Computed properties of Ba2HgP2 (I4/mmm)

This crystal was modelled from Sr2HgP2 (I4/mmm; itself a constructed crystal) by replacing Sr by Ba.

How was it computed?
VASP relaxed the cell in HSE06, with PBE PAW potentials (P, Ba_sv_GW, Hg), a 520 eV cutoff, Gaussian smearing of 0.02 eV, 25% exact exchange screened at 0.2 1/Å. A copy was also relaxed with r2SCAN (VASP) and the machine-learned potential PET-OMat-S.

Computing times, on virtual CPUs of a shared Intel Xeon server
Method | k-points | One run
HSE06 (VASP) | 5×5×5 | 8.1 min on 16 CPUs
r2SCAN (VASP) | 5×5×5 | 2.6 min on 1 CPU
LAK (VASP) | 5×5×5 | 3.3 min on 1 CPU
r2SCAN0 (VASP) | 4×4×4 | 3.5 min on 16 CPUs
PET-OMat-S | n/a | under 1 s on 1 CPU
One run is the wall time to compute the 5-atom cell from scratch, at fixed geometry with those k-points, plus any analysis of its bands, orbitals and charges, which differs between methods. Semilocal runs correct the energies, forces and stresses of r2SCAN0 (VASP) for a coarse k-mesh, and a single run's time leaves them out.

Spin-orbit coupling is left out of the properties listed below, though the crystal holds Hg. The formation energy's elemental references include orthorhombic P.

What does the calculation predict?
Property | HSE06 | r2SCAN | PET-OMat-S
Band gap (eV) | 0.87 | 0.42 | n/a
Formation energy (eV/atom) | −0.938 | −0.986 | −0.813
Volume per atom (Å³) | 35.61 | 35.50 | 36.24
Bulk modulus (GPa) | n/a | n/a | 28
Harmonic-mean electron mass (m_e) | n/a | 0.390 | n/a

r2SCAN0 typically makes a semiconductor's gap 0.7 eV too wide. The hybrid r2SCAN0 in the program VASP disagrees on the band gap, giving 1.56 eV. PBEsol+D3 in the program GPAW disagrees on the band gap, giving 0.00 eV.

What is known of its stability?
At 0 K, PBEsol in the program VASP finds no imaginary vibration at the zone centre, though PBEsol in the program Quantum ESPRESSO finds almost no stiffness against one strain.

Where are the atoms?
The crystal is tetragonal (I4/mmm). Its primitive cell in extended XYZ format, in Å:
5
Lattice="0 -4.6906 0 -4.6906 0 0 2.3453 -2.3453 -8.092" pbc="T T T"
P -2.345 -2.345 -5.704
P 0 -4.691 -2.388
Ba -2.345 -2.345 -2.568
Ba 0 -4.691 -5.524
Hg 0 0 0